Relaxed structures from a DFT study of AlF3 adsorbed on Al-terminated Al3Ta(110)

They can include metastable forms and reference structures, such as a clean host or a free molecule. Learned potentials proposed many of the starting structures, and made any amorphous part.

A slab (Al67F3Ta18), relaxed in rev-vdW-DF2 with the first 48 atoms held:
88
Lattice="10.8783 0 0 -2.7196 12.8247 0 0 0 25" pbc="T T F"
Al 1.36 2.138 6
Al 4.079 2.138 6
Al 6.799 2.138 6
Al 9.518 2.138 6
Al -1.36 6.412 6
Al 1.36 6.412 6
Al 4.079 6.412 6
Al 6.799 6.412 6
Al -1.36 10.687 6
Al 1.36 10.687 6
Al 4.079 10.687 6
Al 6.799 10.687 6
Al 0 0 7.36
Ta 2.72 0 7.36
Al 5.439 0 7.36
Ta 8.159 0 7.36
Ta 0 4.275 7.36
Al 2.72 4.275 7.36
Ta 5.439 4.275 7.36
Al 8.159 4.275 7.36
Al 0 8.55 7.36
Ta 2.72 8.55 7.36
Al 5.439 8.55 7.36
Ta 8.159 8.55 7.36
Al 1.36 2.138 8.72
Al 4.079 2.138 8.72
Al 6.799 2.138 8.72
Al 9.518 2.138 8.72
Al -1.36 6.412 8.72
Al 1.36 6.412 8.72
Al 4.079 6.412 8.72
Al 6.799 6.412 8.72
Al -1.36 10.687 8.72
Al 1.36 10.687 8.72
Al 4.079 10.687 8.72
Al 6.799 10.687 8.72
Ta 0 0 10.079
Al 2.72 0 10.079
Ta 5.439 0 10.079
Al 8.159 0 10.079
Al 0 4.275 10.079
Ta 2.72 4.275 10.079
Al 5.439 4.275 10.079
Ta 8.159 4.275 10.079
Ta 0 8.55 10.079
Al 2.72 8.55 10.079
Ta 5.439 8.55 10.079
Al 8.159 8.55 10.079
Al 1.363 2.133 11.401
Al 4.08 2.139 11.437
Al 6.799 2.138 11.386
Al 9.521 2.134 11.411
Al -1.357 6.417 11.409
Al 1.364 6.416 11.402
Al 4.08 6.411 11.435
Al 6.798 6.412 11.387
Al -1.361 10.691 11.414
Al 1.359 10.691 11.419
Al 4.078 10.683 11.42
Al 6.798 10.685 11.412
Ta 2.714 0.015 12.8
Ta 0.008 4.276 12.776
Ta 5.461 4.275 12.808
Ta 2.714 8.534 12.801
Ta 8.157 8.554 12.787
Ta 5.436 12.823 12.788
Al 5.433 0.014 13.042
Al 2.727 4.274 12.964
Al 8.189 4.275 12.964
Al 5.432 8.533 13.039
Al -0.007 8.561 13.002
Al 8.151 12.818 12.999
Al 1.325 2.13 14.022
Al 6.839 2.137 13.987
Al -1.354 6.413 14.049
Al 1.324 6.42 14.022
Al 6.841 6.415 13.988
Al 9.525 2.139 14.051
Al -1.356 10.698 14.053
Al 1.361 10.687 14.06
Al 4.072 10.682 14.059
Al 6.795 10.684 14.051
Al 4.032 2.124 14.162
Al 4.033 6.426 14.158
Al 5.228 4.278 15.546
F 4.157 2.843 15.931
F 4.158 5.715 15.929
F 6.388 4.28 16.754

A slab (Al67F3Ta18), relaxed in rev-vdW-DF2 with the first 48 atoms held:
88
Lattice="10.8783 0 0 -2.7196 12.8247 0 0 0 25" pbc="T T F"
Al 1.36 2.138 6
Al 4.079 2.138 6
Al 6.799 2.138 6
Al 9.518 2.138 6
Al -1.36 6.412 6
Al 1.36 6.412 6
Al 4.079 6.412 6
Al 6.799 6.412 6
Al -1.36 10.687 6
Al 1.36 10.687 6
Al 4.079 10.687 6
Al 6.799 10.687 6
Al 0 0 7.36
Ta 2.72 0 7.36
Al 5.439 0 7.36
Ta 8.159 0 7.36
Ta 0 4.275 7.36
Al 2.72 4.275 7.36
Ta 5.439 4.275 7.36
Al 8.159 4.275 7.36
Al 0 8.55 7.36
Ta 2.72 8.55 7.36
Al 5.439 8.55 7.36
Ta 8.159 8.55 7.36
Al 1.36 2.138 8.72
Al 4.079 2.138 8.72
Al 6.799 2.138 8.72
Al 9.518 2.138 8.72
Al -1.36 6.412 8.72
Al 1.36 6.412 8.72
Al 4.079 6.412 8.72
Al 6.799 6.412 8.72
Al -1.36 10.687 8.72
Al 1.36 10.687 8.72
Al 4.079 10.687 8.72
Al 6.799 10.687 8.72
Ta 0 0 10.079
Al 2.72 0 10.079
Ta 5.439 0 10.079
Al 8.159 0 10.079
Al 0 4.275 10.079
Ta 2.72 4.275 10.079
Al 5.439 4.275 10.079
Ta 8.159 4.275 10.079
Ta 0 8.55 10.079
Al 2.72 8.55 10.079
Ta 5.439 8.55 10.079
Al 8.159 8.55 10.079
Al 1.361 2.139 11.415
Al 4.077 2.14 11.418
Al 6.8 2.134 11.412
Al 9.518 2.132 11.412
Al -1.359 6.408 11.395
Al 1.362 6.415 11.42
Al 4.077 6.416 11.419
Al 6.797 6.409 11.397
Al -1.36 10.691 11.416
Al 1.357 10.686 11.403
Al 4.081 10.685 11.403
Al 6.799 10.691 11.414
Ta 2.719 0.004 12.794
Ta 8.159 0.001 12.79
Ta -0.006 4.281 12.787
Ta 5.443 4.285 12.787
Ta 2.718 8.538 12.833
Ta 8.159 8.552 12.776
Al -0.001 0.001 13.013
Al 5.438 0.008 13.026
Al 2.72 4.314 13.034
Al 8.157 4.255 12.984
Al -0.014 8.535 12.974
Al 5.452 8.535 12.976
Al 6.839 6.396 14.015
Al 9.477 6.394 14.014
Al 1.341 10.698 14.026
Al 4.098 10.698 14.026
Al 1.359 2.148 14.053
Al 4.08 2.149 14.056
Al 6.794 2.144 14.053
Al 9.52 2.143 14.051
Al 1.263 6.383 14.116
Al 4.174 6.385 14.116
Al -1.368 10.684 14.055
Al 6.803 10.684 14.054
Al 2.718 8.217 15.575
F 1.422 6.956 15.907
F 4.014 6.955 15.907
F 2.722 9.284 16.865

A slab (Al67F3Ta18), relaxed in rev-vdW-DF2 with the first 48 atoms held:
88
Lattice="10.8783 0 0 -2.7196 12.8247 0 0 0 25" pbc="T T F"
Al 1.36 2.138 6
Al 4.079 2.138 6
Al 6.799 2.138 6
Al 9.518 2.138 6
Al -1.36 6.412 6
Al 1.36 6.412 6
Al 4.079 6.412 6
Al 6.799 6.412 6
Al -1.36 10.687 6
Al 1.36 10.687 6
Al 4.079 10.687 6
Al 6.799 10.687 6
Al 0 0 7.36
Ta 2.72 0 7.36
Al 5.439 0 7.36
Ta 8.159 0 7.36
Ta 0 4.275 7.36
Al 2.72 4.275 7.36
Ta 5.439 4.275 7.36
Al 8.159 4.275 7.36
Al 0 8.55 7.36
Ta 2.72 8.55 7.36
Al 5.439 8.55 7.36
Ta 8.159 8.55 7.36
Al 1.36 2.138 8.72
Al 4.079 2.138 8.72
Al 6.799 2.138 8.72
Al 9.518 2.138 8.72
Al -1.36 6.412 8.72
Al 1.36 6.412 8.72
Al 4.079 6.412 8.72
Al 6.799 6.412 8.72
Al -1.36 10.687 8.72
Al 1.36 10.687 8.72
Al 4.079 10.687 8.72
Al 6.799 10.687 8.72
Ta 0 0 10.079
Al 2.72 0 10.079
Ta 5.439 0 10.079
Al 8.159 0 10.079
Al 0 4.275 10.079
Ta 2.72 4.275 10.079
Al 5.439 4.275 10.079
Ta 8.159 4.275 10.079
Ta 0 8.55 10.079
Al 2.72 8.55 10.079
Ta 5.439 8.55 10.079
Al 8.159 8.55 10.079
Al 1.358 2.141 11.412
Al 4.081 2.135 11.418
Al 6.797 2.137 11.415
Al 9.519 2.143 11.411
Al 1.357 6.414 11.402
Al 4.082 6.414 11.402
Al 6.798 6.409 11.416
Al 9.518 6.409 11.414
Al -1.358 10.691 11.396
Al 1.362 10.683 11.419
Al 4.076 10.684 11.419
Al 6.797 10.692 11.395
Ta -0.001 4.274 12.79
Ta 5.439 4.271 12.794
Ta 8.157 8.547 12.775
Ta 2.72 8.561 12.833
Ta -0.005 12.815 12.787
Ta 5.444 12.818 12.787
Al 0 0.02 12.983
Al 2.719 4.266 13.026
Al 8.158 4.274 13.012
Al -0.014 8.565 12.977
Al 5.452 8.565 12.977
Al 2.718 12.787 13.033
Al 1.339 6.401 14.026
Al 4.096 6.401 14.026
Al -1.403 10.704 14.015
Al 6.84 10.706 14.014
Al 1.363 2.131 14.053
Al 4.077 2.126 14.056
Al 6.799 2.127 14.053
Al 9.516 2.132 14.05
Al 6.806 6.415 14.055
Al 9.512 6.415 14.054
Al 1.263 10.715 14.116
Al 4.174 10.719 14.114
Al 2.724 8.883 15.575
F 1.424 10.143 15.906
F 4.016 10.149 15.904
F 2.737 7.82 16.867
